Relaxed surfaces of Mg2BO4H (Pna21)

Miller indices refer to the conventional cell with roughly a = 10.3 Å, b = 4.6 Å, c = 6.0 Å. A slab's termination, or an adsorbate's site, needn't be the most stable one. Unless it was free, the lattice is the bulk crystal's, which may come from another functional.

A (001) slab (8 B, 8 H, 16 Mg and 32 O atoms), relaxed in r2SCAN+rVV10 with the first 32 atoms held:
64
Lattice="4.5599 0 0 0 10.1324 0 0 0 24.9711" pbc="T T F"
O 1.347 0.499 10.237
Mg 2.287 2.329 10.179
O 3.476 4.204 10.237
O 0.933 5.565 10.237
Mg 4.553 7.395 10.179
O 3.363 9.27 10.237
B 0.228 4.409 10.568
B 2.052 9.475 10.568
H 4.347 2.262 11.132
H 2.493 7.328 11.132
O 0.973 3.503 11.351
O 1.307 8.569 11.351
O 3.629 1.763 11.566
O 3.211 6.829 11.566
Mg 2.293 5.044 11.773
Mg 4.546 10.11 11.773
Mg 0.007 2.737 13.198
Mg 2.273 7.803 13.198
O 1.197 0.862 13.257
O 3.627 4.567 13.256
O 1.083 5.928 13.257
O 3.213 9.633 13.256
B 2.508 0.657 13.587
B 4.332 5.723 13.587
H 2.067 2.804 14.152
H 0.213 7.87 14.152
O 3.253 1.563 14.37
O 3.587 6.63 14.37
O 1.349 3.303 14.585
O 0.931 8.369 14.585
Mg 0.014 0.022 14.792
Mg 2.266 5.088 14.792
O 1.139 0.976 7.193
O 1.141 6.042 7.193
O 3.842 4.469 7.261
O 2.997 9.535 7.261
Mg 0.07 2.686 7.421
Mg 2.21 7.753 7.421
B 2.411 0.613 7.488
B 4.429 5.679 7.488
O 3.247 1.538 8.219
H 2.15 2.753 8.154
O 3.593 6.604 8.219
H 0.13 7.819 8.154
O 1.461 3.29 8.607
Mg 2.324 5.052 8.605
O 0.819 8.356 8.607
Mg 4.516 10.118 8.605
O 1.359 0.509 16.271
Mg 2.332 2.316 16.266
O 3.497 4.167 16.308
O 0.921 5.575 16.271
Mg 4.508 7.382 16.266
O 3.342 9.234 16.308
B 0.257 4.385 16.63
B 2.023 9.451 16.63
O 1.001 3.566 17.455
O 1.279 8.632 17.455
Mg 4.513 0.012 17.61
Mg 2.327 5.078 17.61
O 3.526 1.639 17.807
O 3.314 6.705 17.807
H 4.189 2.343 17.928
H 2.65 7.409 17.928

A (100) slab (8 B, 8 H, 16 Mg and 32 O atoms), relaxed in r2SCAN+rVV10:
64
Lattice="4.5599 0 0 0 6.0381 0 0 0 34.1763" pbc="T T F"
H 3.75 3.549 7.066
O 3.786 2.676 7.467
Mg 2.54 1.295 7.636
O 3.208 5.604 7.947
O 1.214 4.469 8.697
B 2.507 4.796 8.84
O 1.282 1.447 9.052
Mg 0.014 3.006 9.366
Mg 0.038 5.916 9.473
O 3.259 4.425 9.973
B 2.024 1.799 10.197
O 3.35 1.477 10.272
O 1.303 2.584 11.085
O 0.96 5.826 11.272
Mg 2.3 4.404 11.799
H 0.259 5.382 11.787
Mg 0.005 1.409 12.226
H 2.481 2.343 12.324
O 3.218 2.769 12.798
O 3.6 5.581 12.986
O 1.095 4.469 13.694
B 4.344 4.8 13.897
O 0.942 1.453 14.058
Mg 2.276 6.007 14.528
Mg 2.303 2.99 14.583
O 3.637 4.473 15.053
B 0.238 1.782 15.215
O 3.486 1.452 15.419
O 0.982 2.566 16.121
O 1.359 5.8 16.316
H 2.077 5.367 16.814
Mg 0.017 4.413 16.884
Mg 2.297 1.394 17.292
H 4.357 2.348 17.363
O 3.639 2.781 17.861
O 3.262 5.585 18.055
O 1.206 4.471 18.757
B 2.518 4.801 18.962
O 1.357 1.454 19.123
Mg 4.556 2.988 19.648
Mg 0.023 6.009 19.593
O 3.222 4.472 20.118
B 2.064 1.781 20.279
O 3.375 1.45 20.482
O 1.32 2.562 21.19
O 0.938 5.788 21.378
H 0.201 5.362 21.853
Mg 2.285 4.428 21.95
Mg 0.02 1.385 22.378
H 2.539 2.363 22.389
O 3.24 2.807 22.904
O 3.583 5.603 23.091
O 1.07 4.496 23.905
B 4.304 4.818 23.979
O 0.979 1.406 24.203
Mg 2.318 2.897 24.704
Mg 2.294 6.025 24.81
O 3.562 4.466 25.124
B 0.227 1.777 25.336
O 3.494 1.45 25.479
O 0.928 2.585 26.229
Mg 0.26 4.314 26.54
O 1.506 5.695 26.709
H 1.47 0.53 27.11

A (112) slab (20 B, 20 H, 40 Mg and 80 O atoms), relaxed in r2SCAN+rVV10 with the first 55 atoms held:
160
Lattice="10.9375 0 0 3.8021 10.4404 0 0 0 26.2949" pbc="T T F"
H 9.937 10.309 10.923
B 7.712 7.284 10.991
O 4.915 1.817 11.133
O 10.509 2.19 11.139
B 13.561 8.62 11.064
B 11.279 3.339 11.308
Mg 5.78 5.069 11.278
Mg 7.693 10.291 11.271
O 6.941 8.378 11.38
O 12.285 8.71 11.548
O 3.677 9.441 11.517
O 9.578 9.641 11.537
O 7.523 6.147 11.806
H 11.959 5.367 12.046
O 12.797 5.86 12.133
H 9.702 0.09 12.275
O 4.821 6.719 12.415
O 11.091 3.962 12.56
Mg 9.348 5.162 12.598
O 10.164 7.051 12.583
Mg 11.261 10.384 12.591
O 2.794 2.799 12.823
O 8.388 3.172 12.831
O 5.427 4.062 12.983
O 9.344 0.392 13.13
H 4.589 4.538 13.137
O 3.442 0.579 13.206
B 2.389 1.517 13.19
Mg 4.776 2.166 13.212
Mg 10.223 2.205 13.237
Mg 6.655 7.383 13.226
Mg 12.146 7.429 13.222
B 3.91 6.677 13.434
H 6.135 9.702 13.366
B 9.758 8.013 13.507
O 1.113 1.21 13.576
O 6.707 1.583 13.582
Mg 1.978 4.462 13.721
Mg 3.891 9.684 13.714
B 7.477 2.732 13.751
O 3.139 7.771 13.823
O 8.483 8.103 13.991
O 10.812 8.834 13.96
O 5.776 9.035 13.98
O 3.721 5.54 14.249
H 8.157 4.76 14.489
O 8.995 5.253 14.576
H 9.702 9.924 14.718
O 11.956 6.112 14.858
O 7.289 3.355 15.003
Mg 5.546 4.555 15.041
O 6.362 6.444 15.026
Mg 7.459 9.777 15.034
O 9.929 2.192 15.266
O 4.586 2.565 15.274
H 9.312 6.637 6.429
H 6.461 1.299 6.931
O 9.716 7.065 7.185
H 2.541 5.775 7.598
O 12.671 7.797 7.646
O 6.774 8.068 7.658
O 6.275 1.444 7.866
O 10.505 3.909 7.874
O 5.098 4.434 7.975
O 7.848 5.101 8.001
Mg 6.325 6.145 8.002
O 2.596 5.03 8.217
Mg 4.391 1.324 8.33
B 10.074 2.679 8.26
Mg 6.97 3.489 8.319
Mg 8.772 8.335 8.255
H 10.103 0.518 8.447
O 11.125 1.747 8.383
Mg 1.387 3.393 8.395
Mg 3.279 8.566 8.433
B 6.401 9.117 8.419
B 11.613 7.778 8.48
O 8.765 2.344 8.633
Mg 9.654 5.538 8.556
O 3.335 2.829 8.667
B 3.937 4.221 8.714
O 7.494 10.019 8.732
O 10.791 8.939 8.804
Mg 7.807 0.381 8.915
O 5.143 9.297 8.956
O 13.473 10.255 9.004
O 11.358 6.701 9.37
H 2.495 0.642 9.724
H 4.766 5.966 9.723
O 5.591 6.499 9.771
O 8.623 7.363 9.994
Mg 0.337 0.592 10.115
Mg 2.131 5.796 10.128
O 3.931 4.613 10.16
O 3.049 7.649 10.183
O 6.615 3.377 10.377
O 12.208 3.763 10.409
H 8.534 5.197 10.459
O 2.286 0.946 10.623
O 9.348 4.683 10.557
O 7.238 1.162 10.73
Mg 8.622 2.834 10.687
Mg 10.465 7.943 10.708
B 6.216 2.129 10.767
Mg 3.104 2.888 10.767
Mg 5.014 8.052 10.798
O 1.601 3.42 15.391
H 11.684 3.885 15.468
B 9.513 0.9 15.584
Mg 0.948 1.536 15.588
Mg 6.431 1.548 15.627
Mg 8.383 6.82 15.65
O 9.332 10.228 15.569
O 14.356 10.419 15.618
Mg 2.855 6.838 15.691
B 11.045 6.058 15.865
B 5.98 7.431 15.924
O 8.229 0.607 15.981
O 2.86 0.98 15.995
H 13.42 9.142 16.026
B 3.651 2.118 16.181
Mg 9.142 3.841 16.249
Mg 11.033 9.048 16.208
O 10.305 7.161 16.288
O 4.714 7.561 16.416
O 7.046 8.228 16.396
O 10.853 4.912 16.65
O 12.957 8.467 16.58
H 4.132 4.705 16.869
O 5.1 4.766 16.989
Mg 1.594 3.961 17.369
O 8.291 5.475 17.377
O 2.714 5.64 17.421
H 5.583 9.153 17.357
O 3.466 2.682 17.475
O 6.154 1.541 17.75
O 11.682 2.071 17.825
Mg 2.559 0.857 18.016
Mg 8.104 0.858 17.993
O 9.272 2.622 17.955
Mg 3.416 9.104 18.046
B 5.683 0.209 18.095
B 10.351 1.752 18.147
Mg 5.32 3.204 18.084
Mg 4.658 6.455 18.056
O 10.552 9.787 18.115
Mg 10.133 6.304 18.17
B 7.274 5.46 18.286
O 5.485 9.497 18.263
Mg 7.404 8.41 18.42
O 8.177 10.396 18.383
O 9.976 0.476 18.53
B 13.133 6.451 18.512
H 7.781 3.589 18.734
O 6.512 6.504 18.663
O 6.986 4.152 18.861
O 11.908 6.181 18.951
O 3.15 7.359 18.96
O 9.06 7.64 19.091
H 9.698 8.36 19.2

A (201) slab (12 B, 12 H, 24 Mg and 48 O atoms), relaxed in r2SCAN+rVV10 with the first 38 atoms held:
96
Lattice="4.5599 0 0 0 15.7639 0 0 0 25.6749" pbc="T T F"
O 3.363 5.207 10.698
O 3.476 13.089 10.698
B 2.052 5.592 10.753
B 0.228 13.474 10.753
Mg 4.546 6.923 11.041
Mg 2.293 14.805 11.041
O 1.083 0.746 11.317
O 1.197 8.628 11.317
O 3.587 2.05 11.496
O 3.253 9.932 11.496
B 4.332 0.867 11.687
B 2.508 8.749 11.687
O 1.307 5.61 11.951
O 0.973 13.492 11.951
Mg 4.553 3.957 12.097
Mg 2.287 11.839 12.097
O 3.213 7.753 12.36
O 3.627 15.635 12.36
H 2.493 4.645 12.76
H 4.347 12.527 12.76
Mg 2.266 1.383 12.948
Mg 0.014 9.264 12.948
O 3.211 4.656 13.422
O 3.629 12.538 13.422
O 0.933 2.825 13.536
O 1.347 10.707 13.536
Mg 2.273 6.532 13.724
Mg 0.007 14.414 13.724
O 1.349 0.077 14.182
O 0.931 7.959 14.182
H 0.213 7.306 14.286
H 2.067 15.187 14.286
O 3.476 1.951 14.579
B 0.228 2.335 14.634
O 3.363 9.833 14.579
B 2.052 10.217 14.634
Mg 2.293 3.667 14.922
Mg 4.546 11.549 14.922
O 1.152 4.087 7.413
O 1.128 11.969 7.413
Mg 0.248 2.412 7.559
Mg 2.031 10.294 7.559
O 3.106 5.458 7.718
O 3.734 13.34 7.718
B 2.453 4.259 7.755
B 4.387 12.141 7.755
O 1.05 0.839 8.101
O 1.23 8.721 8.101
O 3.179 3.161 8.315
O 3.661 11.043 8.315
Mg 2.31 7.15 8.38
Mg 4.529 15.032 8.38
H 2.304 0.101 8.749
H 4.536 7.983 8.749
Mg 4.521 4.76 8.972
Mg 2.319 12.642 8.972
O 3.056 0.039 9.423
O 3.784 7.921 9.423
Mg 2.197 1.873 9.746
O 1.32 6.082 9.698
Mg 0.083 9.755 9.746
O 0.96 13.964 9.698
O 0.867 3.332 10.186
O 1.413 11.214 10.186
H 0.142 2.704 10.368
H 2.138 10.586 10.368
O 1.062 5.361 15.266
O 1.218 13.243 15.266
O 3.567 6.692 15.463
O 3.273 14.574 15.463
B 4.301 5.507 15.59
B 2.539 13.389 15.59
O 0.991 2.345 15.807
O 1.289 10.227 15.807
Mg 2.347 0.787 15.975
Mg 4.493 8.669 15.975
O 3.587 4.486 16.227
O 3.253 12.368 16.227
Mg 2.203 5.829 17
Mg 0.077 13.711 17
Mg 4.556 3.133 17.302
Mg 2.283 11.015 17.302
O 0.938 7.389 17.46
O 1.342 15.271 17.46
O 3.358 1.605 17.562
O 3.482 9.487 17.562
H 3.772 0.941 18.122
O 1.217 4.437 18.097
B 4.498 6.917 18.091
H 3.068 8.822 18.122
O 1.063 12.319 18.097
B 2.342 14.799 18.091
O 3.413 6.499 18.548
O 3.427 14.381 18.548
H 1.572 4.382 18.985
H 0.708 12.264 18.985
